Relaxed structures from a DFT study of an adlayer of CN on N-terminated ε-TaN(10-11)

They can include metastable forms and reference structures, such as a clean host or a free molecule. Learned potentials proposed many of the starting structures, and made any amorphous part.

A slab (C4N52Ta48), relaxed in rev-vdW-DF2 with the first 56 atoms held:
104
Lattice="10.7408 0 0 0 10.4199 0 0 0 25" pbc="T T F"
N 3.712 1.023 6
N 9.083 3.628 6
N 3.712 6.233 6
N 9.083 8.838 6
Ta 5.541 0 6.553
Ta 0.17 2.605 6.553
Ta 5.541 5.21 6.553
Ta 0.17 7.815 6.553
Ta 2.224 0 6.961
N 7.594 0.559 6.961
Ta 7.594 2.605 6.961
N 2.224 3.164 6.961
Ta 2.224 5.21 6.961
N 7.594 5.769 6.961
Ta 7.594 7.815 6.961
N 2.224 8.374 6.961
Ta 9.648 0 7.369
Ta 4.277 2.605 7.369
Ta 9.648 5.21 7.369
Ta 4.277 7.815 7.369
N 0.735 1.023 7.922
N 6.106 3.628 7.922
N 0.735 6.233 7.922
N 6.106 8.838 7.922
N 5.292 1.023 8.447
N 10.662 3.628 8.447
N 5.292 6.233 8.447
N 10.662 8.838 8.447
Ta 7.12 0 9
Ta 1.75 2.605 9
Ta 7.12 5.21 9
Ta 1.75 7.815 9
Ta 3.803 0 9.408
N 9.174 0.559 9.408
Ta 9.174 2.605 9.408
N 3.803 3.164 9.408
Ta 3.803 5.21 9.408
N 9.174 5.769 9.408
Ta 9.174 7.815 9.408
N 3.803 8.374 9.408
Ta 0.486 0 9.816
Ta 5.857 2.605 9.816
Ta 0.486 5.21 9.816
Ta 5.857 7.815 9.816
N 2.315 1.023 10.369
N 7.685 3.628 10.369
N 2.315 6.233 10.369
N 7.685 8.838 10.369
N 6.872 1.023 10.894
N 1.501 3.628 10.894
N 6.872 6.233 10.894
N 1.501 8.838 10.894
Ta 8.7 0 11.447
Ta 3.33 2.605 11.447
Ta 8.7 5.21 11.447
Ta 3.33 7.815 11.447
Ta 0.004 2.6 11.845
Ta 5.374 5.204 11.845
Ta 0.004 7.809 11.845
Ta 5.375 10.414 11.845
N 0.009 0.551 11.867
N 5.38 3.156 11.867
N 0.009 5.76 11.867
N 5.38 8.366 11.867
Ta 2.061 0.01 12.275
Ta 7.431 2.615 12.275
Ta 2.061 5.219 12.275
Ta 7.431 7.824 12.276
N 3.909 1.034 12.803
N 9.279 3.639 12.803
N 3.909 6.245 12.803
N 9.28 8.85 12.803
N 8.434 1.03 13.299
N 3.063 3.634 13.3
N 8.434 6.24 13.3
N 3.063 8.844 13.3
Ta 4.972 2.573 13.95
Ta 10.342 5.179 13.951
Ta 4.971 7.783 13.951
Ta 10.342 10.389 13.951
N 1.578 0.553 14.281
Ta 1.551 2.594 14.296
N 6.948 3.157 14.281
Ta 6.922 5.198 14.296
N 1.578 5.761 14.281
Ta 1.552 7.803 14.295
N 6.947 8.367 14.281
Ta 6.922 10.408 14.295
Ta 9.052 2.591 14.685
Ta 3.682 5.197 14.685
Ta 9.053 7.804 14.685
Ta 3.682 10.408 14.685
N 5.456 0.902 15.121
N 0.085 3.507 15.122
N 5.455 6.111 15.122
N 0.086 8.718 15.122
N 3.267 2.11 15.648
N 8.638 4.716 15.648
N 3.267 7.321 15.648
N 8.638 9.923 15.647
C 8.868 0.741 15.755
C 3.497 3.347 15.755
C 8.87 5.953 15.755
C 3.498 8.558 15.755

A slab (C4N52Ta48), relaxed in rev-vdW-DF2 with the first 56 atoms held:
104
Lattice="10.7408 0 0 0 10.4199 0 0 0 25" pbc="T T F"
N 3.712 1.023 6
N 9.083 3.628 6
N 3.712 6.233 6
N 9.083 8.838 6
Ta 5.541 0 6.553
Ta 0.17 2.605 6.553
Ta 5.541 5.21 6.553
Ta 0.17 7.815 6.553
Ta 2.224 0 6.961
N 7.594 0.559 6.961
Ta 7.594 2.605 6.961
N 2.224 3.164 6.961
Ta 2.224 5.21 6.961
N 7.594 5.769 6.961
Ta 7.594 7.815 6.961
N 2.224 8.374 6.961
Ta 9.648 0 7.369
Ta 4.277 2.605 7.369
Ta 9.648 5.21 7.369
Ta 4.277 7.815 7.369
N 0.735 1.023 7.922
N 6.106 3.628 7.922
N 0.735 6.233 7.922
N 6.106 8.838 7.922
N 5.292 1.023 8.447
N 10.662 3.628 8.447
N 5.292 6.233 8.447
N 10.662 8.838 8.447
Ta 7.12 0 9
Ta 1.75 2.605 9
Ta 7.12 5.21 9
Ta 1.75 7.815 9
Ta 3.803 0 9.408
N 9.174 0.559 9.408
Ta 9.174 2.605 9.408
N 3.803 3.164 9.408
Ta 3.803 5.21 9.408
N 9.174 5.769 9.408
Ta 9.174 7.815 9.408
N 3.803 8.374 9.408
Ta 0.486 0 9.816
Ta 5.857 2.605 9.816
Ta 0.486 5.21 9.816
Ta 5.857 7.815 9.816
N 2.315 1.023 10.369
N 7.685 3.628 10.369
N 2.315 6.233 10.369
N 7.685 8.838 10.369
N 6.872 1.023 10.894
N 1.501 3.628 10.894
N 6.872 6.233 10.894
N 1.501 8.838 10.894
Ta 8.7 0 11.447
Ta 3.33 2.605 11.447
Ta 8.7 5.21 11.447
Ta 3.33 7.815 11.447
Ta 5.366 0.001 11.848
Ta 0.003 2.603 11.844
Ta 5.382 5.198 11.833
Ta 0.001 7.811 11.845
N 0.008 0.559 11.871
N 5.386 3.158 11.86
N 0.009 5.761 11.871
N 5.378 8.37 11.862
Ta 2.058 0.014 12.272
Ta 7.433 2.61 12.276
Ta 2.061 5.213 12.273
Ta 7.432 7.833 12.274
N 3.891 1.034 12.791
N 9.282 3.64 12.808
N 3.922 6.218 12.816
N 9.28 8.857 12.801
N 8.416 1.027 13.317
N 3.089 3.636 13.305
N 8.429 6.245 13.305
N 3.046 8.824 13.261
Ta 4.976 7.79 13.943
Ta 4.954 2.556 13.956
Ta 10.334 5.178 13.968
Ta 10.34 10.396 13.955
Ta 6.86 0.022 14.321
N 1.607 0.556 14.3
Ta 1.599 2.589 14.338
N 6.954 3.161 14.271
Ta 6.92 5.196 14.288
N 1.567 5.762 14.272
Ta 1.553 7.821 14.303
N 6.949 8.409 14.273
Ta 9.064 2.597 14.684
Ta 3.631 5.282 14.714
Ta 9.052 7.827 14.683
Ta 3.655 10.312 14.666
N 0.076 3.518 15.132
N 5.477 6.154 15.101
N 0.08 8.742 15.129
N 5.343 0.89 15.166
N 3.244 7.256 15.604
C 3.218 3.082 15.653
N 8.631 4.754 15.655
C 3.483 8.517 15.739
N 8.621 9.938 15.669
C 8.864 0.744 15.769
N 4.37 3.585 15.798
C 8.882 5.984 15.765

A slab (C4N52Ta48), relaxed in rev-vdW-DF2 with the first 56 atoms held:
104
Lattice="10.7408 0 0 0 10.4199 0 0 0 25" pbc="T T F"
N 3.712 1.023 6
N 9.083 3.628 6
N 3.712 6.233 6
N 9.083 8.838 6
Ta 5.541 0 6.553
Ta 0.17 2.605 6.553
Ta 5.541 5.21 6.553
Ta 0.17 7.815 6.553
Ta 2.224 0 6.961
N 7.594 0.559 6.961
Ta 7.594 2.605 6.961
N 2.224 3.164 6.961
Ta 2.224 5.21 6.961
N 7.594 5.769 6.961
Ta 7.594 7.815 6.961
N 2.224 8.374 6.961
Ta 9.648 0 7.369
Ta 4.277 2.605 7.369
Ta 9.648 5.21 7.369
Ta 4.277 7.815 7.369
N 0.735 1.023 7.922
N 6.106 3.628 7.922
N 0.735 6.233 7.922
N 6.106 8.838 7.922
N 5.292 1.023 8.447
N 10.662 3.628 8.447
N 5.292 6.233 8.447
N 10.662 8.838 8.447
Ta 7.12 0 9
Ta 1.75 2.605 9
Ta 7.12 5.21 9
Ta 1.75 7.815 9
Ta 3.803 0 9.408
N 9.174 0.559 9.408
Ta 9.174 2.605 9.408
N 3.803 3.164 9.408
Ta 3.803 5.21 9.408
N 9.174 5.769 9.408
Ta 9.174 7.815 9.408
N 3.803 8.374 9.408
Ta 0.486 0 9.816
Ta 5.857 2.605 9.816
Ta 0.486 5.21 9.816
Ta 5.857 7.815 9.816
N 2.315 1.023 10.369
N 7.685 3.628 10.369
N 2.315 6.233 10.369
N 7.685 8.838 10.369
N 6.872 1.023 10.894
N 1.501 3.628 10.894
N 6.872 6.233 10.894
N 1.501 8.838 10.894
Ta 8.7 0 11.447
Ta 3.33 2.605 11.447
Ta 8.7 5.21 11.447
Ta 3.33 7.815 11.447
Ta 0.004 2.597 11.846
Ta 5.368 5.214 11.846
Ta 5.379 10.41 11.832
N 0.014 0.544 11.875
N 5.384 3.164 11.857
N 0.006 5.753 11.867
Ta 0.014 7.803 11.857
N 5.378 8.372 11.857
Ta 7.434 2.621 12.274
Ta 2.059 5.213 12.269
Ta 7.424 7.824 12.281
Ta 2.071 10.418 12.271
N 3.922 1.027 12.796
N 9.281 3.642 12.801
N 3.886 6.239 12.797
N 9.277 8.85 12.813
N 8.432 1.028 13.305
N 3.053 3.613 13.265
N 8.417 6.242 13.313
N 3.061 8.823 13.39
Ta 4.984 2.579 13.922
Ta 10.33 5.171 13.958
Ta 4.939 7.757 13.965
Ta 10.334 10.387 13.96
Ta 1.517 7.762 14.213
N 1.58 0.555 14.274
Ta 1.555 2.613 14.301
N 6.956 3.188 14.274
Ta 6.878 5.227 14.334
N 1.594 5.763 14.302
N 6.933 8.374 14.284
Ta 6.909 10.406 14.277
Ta 3.628 0.148 14.726
Ta 9.054 2.605 14.683
Ta 3.668 5.101 14.658
Ta 9.043 7.808 14.691
N 5.472 0.952 15.107
N 0.084 3.525 15.13
N 0.096 8.699 15.117
N 5.357 6.075 15.169
N 3.241 2.077 15.643
N 8.641 9.945 15.635
N 8.63 4.721 15.651
C 8.887 0.758 15.762
C 3.476 3.324 15.768
C 8.858 5.957 15.76
C 4.172 8.572 15.844
N 3.555 9.305 16.567

A slab (C4N52Ta48), relaxed in rev-vdW-DF2 with the first 56 atoms held:
104
Lattice="10.7408 0 0 0 10.4199 0 0 0 25" pbc="T T F"
N 3.712 1.023 6
N 9.083 3.628 6
N 3.712 6.233 6
N 9.083 8.838 6
Ta 5.541 0 6.553
Ta 0.17 2.605 6.553
Ta 5.541 5.21 6.553
Ta 0.17 7.815 6.553
Ta 2.224 0 6.961
N 7.594 0.559 6.961
Ta 7.594 2.605 6.961
N 2.224 3.164 6.961
Ta 2.224 5.21 6.961
N 7.594 5.769 6.961
Ta 7.594 7.815 6.961
N 2.224 8.374 6.961
Ta 9.648 0 7.369
Ta 4.277 2.605 7.369
Ta 9.648 5.21 7.369
Ta 4.277 7.815 7.369
N 0.735 1.023 7.922
N 6.106 3.628 7.922
N 0.735 6.233 7.922
N 6.106 8.838 7.922
N 5.292 1.023 8.447
N 10.662 3.628 8.447
N 5.292 6.233 8.447
N 10.662 8.838 8.447
Ta 7.12 0 9
Ta 1.75 2.605 9
Ta 7.12 5.21 9
Ta 1.75 7.815 9
Ta 3.803 0 9.408
N 9.174 0.559 9.408
Ta 9.174 2.605 9.408
N 3.803 3.164 9.408
Ta 3.803 5.21 9.408
N 9.174 5.769 9.408
Ta 9.174 7.815 9.408
N 3.803 8.374 9.408
Ta 0.486 0 9.816
Ta 5.857 2.605 9.816
Ta 0.486 5.21 9.816
Ta 5.857 7.815 9.816
N 2.315 1.023 10.369
N 7.685 3.628 10.369
N 2.315 6.233 10.369
N 7.685 8.838 10.369
N 6.872 1.023 10.894
N 1.501 3.628 10.894
N 6.872 6.233 10.894
N 1.501 8.838 10.894
Ta 8.7 0 11.447
Ta 3.33 2.605 11.447
Ta 8.7 5.21 11.447
Ta 3.33 7.815 11.447
Ta 0.011 2.585 11.832
Ta 5.372 5.211 11.844
Ta 5.387 10.406 11.845
N 0.009 0.544 11.863
N 5.386 3.159 11.858
N 0.01 5.755 11.864
Ta 0.009 7.806 11.854
N 5.375 8.369 11.861
Ta 7.442 2.61 12.275
Ta 2.062 5.218 12.264
Ta 7.422 7.818 12.275
Ta 2.067 10.411 12.272
N 3.92 1.025 12.805
N 9.298 3.629 12.802
N 3.894 6.236 12.802
N 9.254 8.836 12.801
N 3.045 3.612 13.285
N 8.416 6.218 13.27
N 8.428 1.006 13.395
N 3.037 8.826 13.399
Ta 4.97 2.588 13.915
Ta 10.345 5.171 13.935
Ta 4.925 7.764 13.971
Ta 10.291 10.332 13.968
Ta 1.516 2.575 14.225
Ta 1.482 7.782 14.244
Ta 6.875 10.378 14.217
N 1.548 0.575 14.253
N 6.958 3.183 14.278
Ta 6.91 5.249 14.339
N 1.619 5.782 14.298
N 6.95 8.38 14.308
Ta 8.984 2.769 14.738
Ta 3.696 5.15 14.651
Ta 9.019 7.7 14.671
Ta 3.598 0.217 14.771
N 5.47 0.951 15.106
N 0.104 3.555 15.111
N 5.362 6.089 15.176
N 0.007 8.661 15.151
N 8.592 4.683 15.64
C 3.329 2.201 15.683
C 9.529 0.754 15.841
N 3.658 3.412 15.832
C 8.833 5.937 15.771
C 4.176 8.602 15.844
N 8.946 1.498 16.579
N 3.574 9.325 16.589

A slab (C5N53Ta48), relaxed in rev-vdW-DF2 with the first 56 atoms held:
106
Lattice="10.7408 0 0 0 10.4199 0 0 0 25" pbc="T T F"
N 3.712 1.023 6
N 9.083 3.628 6
N 3.712 6.233 6
N 9.083 8.838 6
Ta 5.541 0 6.553
Ta 0.17 2.605 6.553
Ta 5.541 5.21 6.553
Ta 0.17 7.815 6.553
Ta 2.224 0 6.961
N 7.594 0.559 6.961
Ta 7.594 2.605 6.961
N 2.224 3.164 6.961
Ta 2.224 5.21 6.961
N 7.594 5.769 6.961
Ta 7.594 7.815 6.961
N 2.224 8.374 6.961
Ta 9.648 0 7.369
Ta 4.277 2.605 7.369
Ta 9.648 5.21 7.369
Ta 4.277 7.815 7.369
N 0.735 1.023 7.922
N 6.106 3.628 7.922
N 0.735 6.233 7.922
N 6.106 8.838 7.922
N 5.292 1.023 8.447
N 10.662 3.628 8.447
N 5.292 6.233 8.447
N 10.662 8.838 8.447
Ta 7.12 0 9
Ta 1.75 2.605 9
Ta 7.12 5.21 9
Ta 1.75 7.815 9
Ta 3.803 0 9.408
N 9.174 0.559 9.408
Ta 9.174 2.605 9.408
N 3.803 3.164 9.408
Ta 3.803 5.21 9.408
N 9.174 5.769 9.408
Ta 9.174 7.815 9.408
N 3.803 8.374 9.408
Ta 0.486 0 9.816
Ta 5.857 2.605 9.816
Ta 0.486 5.21 9.816
Ta 5.857 7.815 9.816
N 2.315 1.023 10.369
N 7.685 3.628 10.369
N 2.315 6.233 10.369
N 7.685 8.838 10.369
N 6.872 1.023 10.894
N 1.501 3.628 10.894
N 6.872 6.233 10.894
N 1.501 8.838 10.894
Ta 8.7 0 11.447
Ta 3.33 2.605 11.447
Ta 8.7 5.21 11.447
Ta 3.33 7.815 11.447
Ta 0.014 2.588 11.839
N 5.381 3.159 11.846
Ta 5.372 5.205 11.837
N 0.013 5.765 11.849
Ta 0.006 7.814 11.84
Ta 5.388 10.399 11.841
N 0.011 0.547 11.863
N 5.374 8.362 11.861
Ta 2.076 5.215 12.248
Ta 7.447 2.604 12.263
Ta 7.424 7.814 12.27
Ta 2.062 10.407 12.279
N 3.919 1.015 12.794
N 9.293 3.629 12.799
N 3.902 6.222 12.819
N 9.266 8.83 12.804
N 3.046 3.618 13.345
N 8.404 6.213 13.295
N 8.426 1.01 13.393
N 3.039 8.82 13.429
Ta 4.95 2.574 13.888
Ta 10.331 5.184 13.902
Ta 4.947 7.749 13.965
Ta 10.294 10.348 13.965
Ta 1.496 2.583 14.217
N 6.935 3.215 14.245
Ta 6.85 5.204 14.243
N 1.591 5.748 14.185
Ta 6.89 10.367 14.208
N 1.567 0.591 14.276
N 6.988 8.359 14.311
Ta 1.533 7.772 14.353
Ta 9.06 7.763 14.662
Ta 3.62 0.199 14.758
Ta 8.958 2.833 14.768
Ta 3.586 5.222 14.784
N 5.496 0.959 15.08
N 0.093 3.575 15.11
N 5.358 6.086 15.148
N 10.72 8.683 15.184
C 3.455 2.208 15.741
C 8.705 4.809 15.711
C 9.565 0.8 15.845
N 3.906 3.351 15.887
N 9.032 6.013 15.853
C 4.376 8.676 15.854
C 2.303 6.81 16.257
N 8.978 1.527 16.595
N 3.824 9.401 16.63
N 2.845 5.888 16.787

A slab (C5N53Ta48), relaxed in rev-vdW-DF2 with the first 56 atoms held:
106
Lattice="10.7408 0 0 0 10.4199 0 0 0 25" pbc="T T F"
N 3.712 1.023 6
N 9.083 3.628 6
N 3.712 6.233 6
N 9.083 8.838 6
Ta 5.541 0 6.553
Ta 0.17 2.605 6.553
Ta 5.541 5.21 6.553
Ta 0.17 7.815 6.553
Ta 2.224 0 6.961
N 7.594 0.559 6.961
Ta 7.594 2.605 6.961
N 2.224 3.164 6.961
Ta 2.224 5.21 6.961
N 7.594 5.769 6.961
Ta 7.594 7.815 6.961
N 2.224 8.374 6.961
Ta 9.648 0 7.369
Ta 4.277 2.605 7.369
Ta 9.648 5.21 7.369
Ta 4.277 7.815 7.369
N 0.735 1.023 7.922
N 6.106 3.628 7.922
N 0.735 6.233 7.922
N 6.106 8.838 7.922
N 5.292 1.023 8.447
N 10.662 3.628 8.447
N 5.292 6.233 8.447
N 10.662 8.838 8.447
Ta 7.12 0 9
Ta 1.75 2.605 9
Ta 7.12 5.21 9
Ta 1.75 7.815 9
Ta 3.803 0 9.408
N 9.174 0.559 9.408
Ta 9.174 2.605 9.408
N 3.803 3.164 9.408
Ta 3.803 5.21 9.408
N 9.174 5.769 9.408
Ta 9.174 7.815 9.408
N 3.803 8.374 9.408
Ta 0.486 0 9.816
Ta 5.857 2.605 9.816
Ta 0.486 5.21 9.816
Ta 5.857 7.815 9.816
N 2.315 1.023 10.369
N 7.685 3.628 10.369
N 2.315 6.233 10.369
N 7.685 8.838 10.369
N 6.872 1.023 10.894
N 1.501 3.628 10.894
N 6.872 6.233 10.894
N 1.501 8.838 10.894
Ta 8.7 0 11.447
Ta 3.33 2.605 11.447
Ta 8.7 5.21 11.447
Ta 3.33 7.815 11.447
Ta 0.016 2.584 11.839
N 5.385 3.167 11.848
Ta 5.369 5.213 11.84
Ta 0.001 7.813 11.842
Ta 5.384 10.406 11.841
N 0.011 0.542 11.861
N 0.014 5.762 11.858
N 5.372 8.368 11.858
Ta 2.078 5.211 12.245
Ta 7.443 2.614 12.269
Ta 7.424 7.818 12.274
Ta 2.062 10.406 12.278
N 3.916 1.024 12.794
N 9.292 3.632 12.798
N 3.9 6.227 12.817
N 9.261 8.834 12.796
N 3.054 3.616 13.339
N 8.408 6.214 13.277
N 8.432 1.008 13.391
N 3.031 8.818 13.432
Ta 4.966 2.587 13.89
Ta 10.339 5.17 13.921
Ta 4.945 7.767 13.965
Ta 10.297 10.336 13.963
Ta 1.509 2.571 14.207
N 1.591 5.738 14.184
Ta 6.878 10.382 14.206
N 1.565 0.58 14.276
N 6.956 3.191 14.27
Ta 6.878 5.243 14.322
N 6.967 8.383 14.301
Ta 1.513 7.773 14.363
Ta 8.983 2.761 14.731
Ta 9.038 7.714 14.665
Ta 3.622 0.189 14.752
Ta 3.588 5.211 14.77
N 5.482 0.963 15.085
N 0.101 3.545 15.099
N 5.349 6.107 15.148
N 10.72 8.682 15.178
N 8.594 4.689 15.644
C 3.459 2.191 15.749
C 9.514 0.753 15.838
C 8.848 5.929 15.769
N 3.858 3.35 15.896
C 4.374 8.682 15.858
C 2.316 6.811 16.244
N 8.916 1.495 16.568
N 3.816 9.401 16.636
N 2.86 5.9 16.785

A slab (C6N54Ta48), relaxed in rev-vdW-DF2 with the first 56 atoms held:
108
Lattice="10.7408 0 0 0 10.4199 0 0 0 25" pbc="T T F"
N 3.712 1.023 6
N 9.083 3.628 6
N 3.712 6.233 6
N 9.083 8.838 6
Ta 5.541 0 6.553
Ta 0.17 2.605 6.553
Ta 5.541 5.21 6.553
Ta 0.17 7.815 6.553
Ta 2.224 0 6.961
N 7.594 0.559 6.961
Ta 7.594 2.605 6.961
N 2.224 3.164 6.961
Ta 2.224 5.21 6.961
N 7.594 5.769 6.961
Ta 7.594 7.815 6.961
N 2.224 8.374 6.961
Ta 9.648 0 7.369
Ta 4.277 2.605 7.369
Ta 9.648 5.21 7.369
Ta 4.277 7.815 7.369
N 0.735 1.023 7.922
N 6.106 3.628 7.922
N 0.735 6.233 7.922
N 6.106 8.838 7.922
N 5.292 1.023 8.447
N 10.662 3.628 8.447
N 5.292 6.233 8.447
N 10.662 8.838 8.447
Ta 7.12 0 9
Ta 1.75 2.605 9
Ta 7.12 5.21 9
Ta 1.75 7.815 9
Ta 3.803 0 9.408
N 9.174 0.559 9.408
Ta 9.174 2.605 9.408
N 3.803 3.164 9.408
Ta 3.803 5.21 9.408
N 9.174 5.769 9.408
Ta 9.174 7.815 9.408
N 3.803 8.374 9.408
Ta 0.486 0 9.816
Ta 5.857 2.605 9.816
Ta 0.486 5.21 9.816
Ta 5.857 7.815 9.816
N 2.315 1.023 10.369
N 7.685 3.628 10.369
N 2.315 6.233 10.369
N 7.685 8.838 10.369
N 6.872 1.023 10.894
N 1.501 3.628 10.894
N 6.872 6.233 10.894
N 1.501 8.838 10.894
Ta 8.7 0 11.447
Ta 3.33 2.605 11.447
Ta 8.7 5.21 11.447
Ta 3.33 7.815 11.447
Ta 5.37 0.005 11.831
Ta 5.383 5.211 11.848
Ta 0.011 7.801 11.841
N 5.381 8.378 11.837
N 0.016 0.554 11.858
Ta 0.014 2.602 11.852
N 5.381 3.18 11.858
N 0.014 5.751 11.86
Ta 2.08 10.414 12.24
Ta 7.442 2.611 12.258
Ta 2.059 5.19 12.283
Ta 7.432 7.819 12.259
N 3.903 1.022 12.809
N 9.282 3.618 12.812
N 3.92 6.23 12.799
N 9.278 8.853 12.786
N 8.412 1.012 13.31
N 3.067 8.821 13.321
N 3.017 3.593 13.449
N 8.396 6.193 13.364
Ta 4.954 2.569 13.945
Ta 4.983 7.784 13.889
Ta 10.339 10.377 13.911
Ta 10.293 5.134 13.969
N 1.584 0.513 14.176
N 6.952 3.184 14.18
Ta 1.516 7.782 14.199
N 6.955 8.415 14.235
Ta 6.866 0.018 14.299
N 1.567 5.792 14.27
Ta 1.509 2.539 14.395
Ta 6.991 5.177 14.561
Ta 3.609 0.003 14.729
Ta 9.037 7.888 14.676
Ta 8.977 2.555 14.757
Ta 3.609 5.406 14.762
N 5.359 0.899 15.137
N 10.712 3.495 15.144
N 5.432 6.231 15.131
N 0.083 8.726 15.099
C 9.229 5.868 15.695
N 8.609 9.874 15.665
C 8.883 0.665 15.766
C 4.392 3.472 15.845
C 3.402 7.428 15.763
N 3.715 8.613 15.909
N 8.304 6.514 16.197
C 2.613 1.162 16.315
C 7.884 3.506 16.41
N 3.761 4.173 16.581
N 1.773 1.899 16.708
N 7.015 4.198 16.818

A slab (C6N54Ta48), relaxed in rev-vdW-DF2 with the first 56 atoms held:
108
Lattice="10.7408 0 0 0 10.4199 0 0 0 25" pbc="T T F"
N 3.712 1.023 6
N 9.083 3.628 6
N 3.712 6.233 6
N 9.083 8.838 6
Ta 5.541 0 6.553
Ta 0.17 2.605 6.553
Ta 5.541 5.21 6.553
Ta 0.17 7.815 6.553
Ta 2.224 0 6.961
N 7.594 0.559 6.961
Ta 7.594 2.605 6.961
N 2.224 3.164 6.961
Ta 2.224 5.21 6.961
N 7.594 5.769 6.961
Ta 7.594 7.815 6.961
N 2.224 8.374 6.961
Ta 9.648 0 7.369
Ta 4.277 2.605 7.369
Ta 9.648 5.21 7.369
Ta 4.277 7.815 7.369
N 0.735 1.023 7.922
N 6.106 3.628 7.922
N 0.735 6.233 7.922
N 6.106 8.838 7.922
N 5.292 1.023 8.447
N 10.662 3.628 8.447
N 5.292 6.233 8.447
N 10.662 8.838 8.447
Ta 7.12 0 9
Ta 1.75 2.605 9
Ta 7.12 5.21 9
Ta 1.75 7.815 9
Ta 3.803 0 9.408
N 9.174 0.559 9.408
Ta 9.174 2.605 9.408
N 3.803 3.164 9.408
Ta 3.803 5.21 9.408
N 9.174 5.769 9.408
Ta 9.174 7.815 9.408
N 3.803 8.374 9.408
Ta 0.486 0 9.816
Ta 5.857 2.605 9.816
Ta 0.486 5.21 9.816
Ta 5.857 7.815 9.816
N 2.315 1.023 10.369
N 7.685 3.628 10.369
N 2.315 6.233 10.369
N 7.685 8.838 10.369
N 6.872 1.023 10.894
N 1.501 3.628 10.894
N 6.872 6.233 10.894
N 1.501 8.838 10.894
Ta 8.7 0 11.447
Ta 3.33 2.605 11.447
Ta 8.7 5.21 11.447
Ta 3.33 7.815 11.447
N 0.017 0.562 11.843
Ta 0.001 2.607 11.84
Ta 5.37 5.208 11.837
N 0.005 5.77 11.848
Ta 0.007 7.806 11.827
Ta 5.385 10.402 11.84
N 5.384 3.161 11.854
N 5.38 8.361 11.854
Ta 7.452 2.606 12.24
Ta 2.073 0.003 12.275
Ta 2.068 5.21 12.255
Ta 7.436 7.803 12.276
N 3.92 1.026 12.799
N 9.267 3.621 12.81
N 3.897 6.225 12.812
N 9.292 8.837 12.79
N 8.434 1.013 13.335
N 3.042 3.618 13.307
N 8.4 6.209 13.434
N 3.057 8.806 13.433
Ta 4.97 2.575 13.913
Ta 10.309 5.156 13.942
Ta 10.353 10.398 13.882
Ta 4.959 7.735 13.951
N 6.963 3.134 14.176
N 1.56 5.723 14.197
Ta 6.889 10.396 14.199
N 1.598 0.587 14.279
Ta 1.503 2.641 14.325
Ta 1.531 7.759 14.326
N 6.955 8.402 14.268
Ta 6.864 5.174 14.351
Ta 3.635 0.145 14.722
Ta 8.999 8.001 14.749
Ta 8.949 2.604 14.769
Ta 3.576 5.17 14.775
N 5.492 0.964 15.082
N 10.708 3.497 15.14
N 0.09 8.806 15.106
N 5.35 6.099 15.151
N 3.235 2.07 15.638
C 3.5 3.293 15.758
C 9.782 6.077 15.849
C 8.825 10.008 15.752
N 9.197 0.751 15.899
C 4.421 8.665 15.858
C 7.679 4.22 16.232
C 2.361 6.849 16.209
N 9.206 6.788 16.62
N 3.872 9.414 16.61
N 8.225 3.313 16.776
N 2.874 5.969 16.824

A slab (C6N54Ta48), relaxed in rev-vdW-DF2 with the first 56 atoms held:
108
Lattice="10.7408 0 0 0 10.4199 0 0 0 25" pbc="T T F"
N 3.712 1.023 6
N 9.083 3.628 6
N 3.712 6.233 6
N 9.083 8.838 6
Ta 5.541 0 6.553
Ta 0.17 2.605 6.553
Ta 5.541 5.21 6.553
Ta 0.17 7.815 6.553
Ta 2.224 0 6.961
N 7.594 0.559 6.961
Ta 7.594 2.605 6.961
N 2.224 3.164 6.961
Ta 2.224 5.21 6.961
N 7.594 5.769 6.961
Ta 7.594 7.815 6.961
N 2.224 8.374 6.961
Ta 9.648 0 7.369
Ta 4.277 2.605 7.369
Ta 9.648 5.21 7.369
Ta 4.277 7.815 7.369
N 0.735 1.023 7.922
N 6.106 3.628 7.922
N 0.735 6.233 7.922
N 6.106 8.838 7.922
N 5.292 1.023 8.447
N 10.662 3.628 8.447
N 5.292 6.233 8.447
N 10.662 8.838 8.447
Ta 7.12 0 9
Ta 1.75 2.605 9
Ta 7.12 5.21 9
Ta 1.75 7.815 9
Ta 3.803 0 9.408
N 9.174 0.559 9.408
Ta 9.174 2.605 9.408
N 3.803 3.164 9.408
Ta 3.803 5.21 9.408
N 9.174 5.769 9.408
Ta 9.174 7.815 9.408
N 3.803 8.374 9.408
Ta 0.486 0 9.816
Ta 5.857 2.605 9.816
Ta 0.486 5.21 9.816
Ta 5.857 7.815 9.816
N 2.315 1.023 10.369
N 7.685 3.628 10.369
N 2.315 6.233 10.369
N 7.685 8.838 10.369
N 6.872 1.023 10.894
N 1.501 3.628 10.894
N 6.872 6.233 10.894
N 1.501 8.838 10.894
Ta 8.7 0 11.447
Ta 3.33 2.605 11.447
Ta 8.7 5.21 11.447
Ta 3.33 7.815 11.447
Ta 5.374 0.001 11.836
Ta 5.377 5.204 11.83
Ta 0.013 7.799 11.837
N 5.387 8.373 11.841
N 0.013 0.557 11.853
Ta 0.006 2.606 11.851
N 5.374 3.168 11.851
N 0.011 5.758 11.854
Ta 2.078 0 12.238
Ta 7.439 2.607 12.253
Ta 2.065 5.194 12.283
Ta 7.444 7.817 12.274
N 3.901 1.02 12.806
N 9.266 3.623 12.81
N 3.92 6.23 12.795
N 9.289 8.841 12.796
N 8.412 1.016 13.309
N 3.066 8.824 13.315
N 8.425 6.204 13.429
N 3.017 3.594 13.464
Ta 4.951 2.557 13.942
Ta 10.323 5.138 13.95
Ta 4.984 7.795 13.88
Ta 10.334 10.388 13.911
N 1.588 0.526 14.176
N 6.937 3.13 14.192
Ta 1.52 7.801 14.2
Ta 6.873 0.03 14.316
Ta 6.898 5.165 14.332
N 1.579 5.806 14.266
N 6.972 8.402 14.278
Ta 1.489 2.55 14.398
Ta 3.606 0.003 14.725
Ta 9.011 7.958 14.72
Ta 8.944 2.573 14.778
Ta 3.62 5.413 14.763
N 5.354 0.897 15.145
N 10.7 3.508 15.136
N 5.456 6.221 15.109
N 0.12 8.785 15.086
N 8.616 9.892 15.641
C 8.881 0.692 15.768
C 4.458 3.492 15.845
C 3.418 7.421 15.755
C 9.778 6.064 15.858
N 3.725 8.607 15.901
C 7.716 4.248 16.215
C 2.633 1.191 16.304
N 3.889 4.208 16.614
N 9.232 6.81 16.616
N 1.818 1.965 16.681
N 8.234 3.368 16.824
